Relaxed structures: Pm-3m HfIr3(111) on 4H SiC(11-20)

2 cells of HfIr3(111) on 1 of SiC(11-20), with [10-1] along [1-100]; the film is strained by +4.6% and −4.1% in the plane and +0.2% along its normal. The learned potential PET-MAD placed the film on the substrate, for up to three pairs of terminations. DFT then relaxed up to 6 Å on each side of the interface, with the rest of the substrate held and the rest of the film rigid, and the same atoms of each slab alone.

The interface (48 C, 12 Hf, 36 Ir and 48 Si atoms), relaxed in r2SCAN+rVV10:
144
Lattice="5.3243 0 0 0 10.0628 0 0 0 43.2" pbc="T T F"
C 2.645 1.851 6.565
C 0.902 4.351 6.647
C 2.679 6.88 6.57
C 4.418 9.383 6.648
Si 2.85 0.123 6.807
Si 1.081 2.62 6.834
Si 2.468 5.153 6.81
Si 4.242 7.652 6.836
C 5.302 1.866 8.103
Si 3.545 2.509 8.056
C 3.55 4.388 8.101
Si 5.302 5.022 8.082
C 0.02 6.898 8.103
Si 1.777 7.544 8.057
C 1.769 9.423 8.101
Si 0.018 10.053 8.084
C 2.665 1.886 9.641
C 2.658 6.919 9.64
Si 0.885 2.518 9.672
C 0.871 4.41 9.653
Si 2.649 5.029 9.668
Si 4.438 7.549 9.672
C 4.45 9.441 9.656
Si 2.672 10.06 9.668
C 5.322 1.882 11.192
Si 3.547 2.513 11.185
C 3.547 4.406 11.189
Si 5.322 5.027 11.192
C 0.002 6.913 11.192
Si 1.776 7.545 11.186
C 1.777 9.437 11.19
Si 0.002 10.059 11.192
C 2.662 1.884 12.726
Si 0.887 2.515 12.726
C 0.887 4.407 12.726
Si 2.662 5.03 12.726
C 2.662 6.916 12.726
Si 4.437 7.546 12.726
C 4.437 9.438 12.726
Si 2.662 10.062 12.726
C 0 1.884 14.263
Si 3.549 2.515 14.263
C 3.549 4.407 14.263
Si 0 5.03 14.263
C 0 6.916 14.263
Si 1.775 7.546 14.263
C 1.775 9.438 14.263
Si 0 10.062 14.263
C 2.662 1.884 15.8
Si 0.887 2.515 15.8
C 0.887 4.407 15.8
Si 2.662 5.03 15.8
C 2.662 6.916 15.8
Si 4.437 7.546 15.8
C 4.437 9.438 15.8
Si 2.662 10.062 15.8
C 0 1.884 17.337
Si 3.549 2.515 17.337
C 3.549 4.407 17.337
Si 0 5.03 17.337
C 0 6.916 17.337
Si 1.775 7.546 17.337
C 1.775 9.438 17.337
Si 0 10.062 17.337
Si 2.662 0.002 18.873
C 2.659 1.887 18.871
Si 0.884 2.515 18.882
C 0.887 4.407 18.872
Si 2.662 5.033 18.873
C 2.665 6.918 18.871
Si 4.44 7.547 18.882
C 4.436 9.439 18.872
Si 0.004 0 20.402
C 5.313 1.884 20.433
Si 3.54 2.527 20.405
C 3.548 4.415 20.409
Si 5.32 5.031 20.403
C 0.011 6.916 20.433
Si 1.784 7.558 20.404
C 1.776 9.447 20.409
C 2.642 1.887 21.93
C 0.902 4.39 21.923
C 2.682 6.919 21.93
C 4.422 9.422 21.922
Si 2.664 0.013 21.955
Si 0.874 2.5 21.987
Si 2.66 5.045 21.955
Si 4.45 7.531 21.987
Si 3.538 2.553 23.424
C 3.563 4.431 23.443
Si 1.786 7.585 23.424
C 1.761 9.463 23.443
Si 0.045 4.944 23.453
Si 5.279 9.975 23.453
C 5.311 1.914 23.584
C 0.013 6.945 23.584
Ir 4.079 1.01 25.317
Ir 0.073 3.455 25.347
Ir 2.688 3.634 25.329
Ir 1.244 6.042 25.317
Ir 5.25 8.486 25.346
Ir 2.635 8.666 25.329
Hf 1.461 1.093 25.407
Hf 3.862 6.124 25.407
Ir 0.041 0.122 27.594
Ir 2.702 0.18 27.617
Ir 1.351 2.679 27.619
Hf 3.996 2.67 27.627
Ir 2.62 5.212 27.618
Ir 5.282 5.153 27.594
Hf 1.326 7.702 27.627
Ir 3.972 7.71 27.62
Ir 0.001 1.757 29.884
Ir 2.667 1.77 29.875
Hf 1.321 4.282 29.894
Ir 3.984 4.282 29.875
Ir 2.656 6.8 29.874
Ir 5.322 6.789 29.885
Ir 1.338 9.314 29.875
Hf 4.001 9.314 29.894
Hf 1.33 0.852 32.149
Ir 3.992 0.854 32.149
Ir 2.661 3.367 32.149
Ir 5.324 3.369 32.15
Ir 1.33 5.885 32.149
Hf 3.992 5.883 32.149
Ir 2.662 8.4 32.15
Ir 5.323 8.398 32.149
Ir 1.33 2.484 34.412
Hf 3.991 2.481 34.424
Ir 0.002 4.991 34.418
Ir 2.662 4.993 34.419
Hf 1.329 7.512 34.424
Ir 3.992 7.515 34.412
Ir 0 10.024 34.419
Ir 2.664 10.022 34.418
Ir 2.675 1.553 36.63
Ir 5.317 1.554 36.631
Hf 1.335 4.07 36.608
Ir 3.995 4.07 36.64
Ir 0.013 6.584 36.63
Ir 2.655 6.586 36.631
Ir 1.333 9.101 36.64
Hf 3.997 9.102 36.608

The strained slab of Pm-3m HfIr3(111) alone (12 Hf and 36 Ir atoms), relaxed in r2SCAN+rVV10:
48
Lattice="5.3243 0 0 0 10.0628 0 0 0 25.6" pbc="T T F"
Hf 1.324 1.126 7.144
Hf 3.987 6.157 7.144
Ir 3.988 1.201 7.199
Ir 0.001 3.667 7.219
Ir 2.664 3.658 7.217
Ir 1.326 6.232 7.199
Ir 0.002 8.69 7.217
Ir 2.663 8.698 7.219
Ir 0.005 0.236 9.382
Ir 2.652 0.239 9.384
Ir 1.33 2.695 9.399
Hf 3.993 2.747 9.422
Ir 2.667 5.268 9.382
Ir 5.314 5.27 9.384
Ir 3.992 7.726 9.399
Hf 1.331 7.779 9.422
Ir 2.661 1.82 11.664
Ir 5.322 1.819 11.664
Hf 1.329 4.338 11.667
Ir 3.991 4.351 11.669
Ir 2.66 6.851 11.664
Ir 5.323 6.851 11.664
Ir 1.329 9.383 11.669
Hf 3.991 9.369 11.667
Hf 1.329 0.923 13.937
Ir 3.991 0.924 13.937
Ir 2.659 3.438 13.937
Ir 5.322 3.44 13.937
Ir 1.329 5.956 13.937
Hf 3.991 5.955 13.937
Ir 2.66 8.471 13.937
Ir 5.322 8.469 13.937
Ir 2.663 0.03 16.206
Ir 5.323 0.033 16.207
Ir 1.329 2.555 16.2
Hf 3.99 2.552 16.211
Ir 0.001 5.062 16.206
Ir 2.661 5.064 16.207
Hf 1.328 7.583 16.211
Ir 3.991 7.586 16.2
Ir 2.674 1.624 18.417
Ir 5.316 1.625 18.419
Hf 1.333 4.141 18.396
Ir 3.994 4.141 18.428
Ir 0.011 6.655 18.417
Ir 2.654 6.657 18.419
Ir 1.332 9.172 18.428
Hf 3.995 9.173 18.396
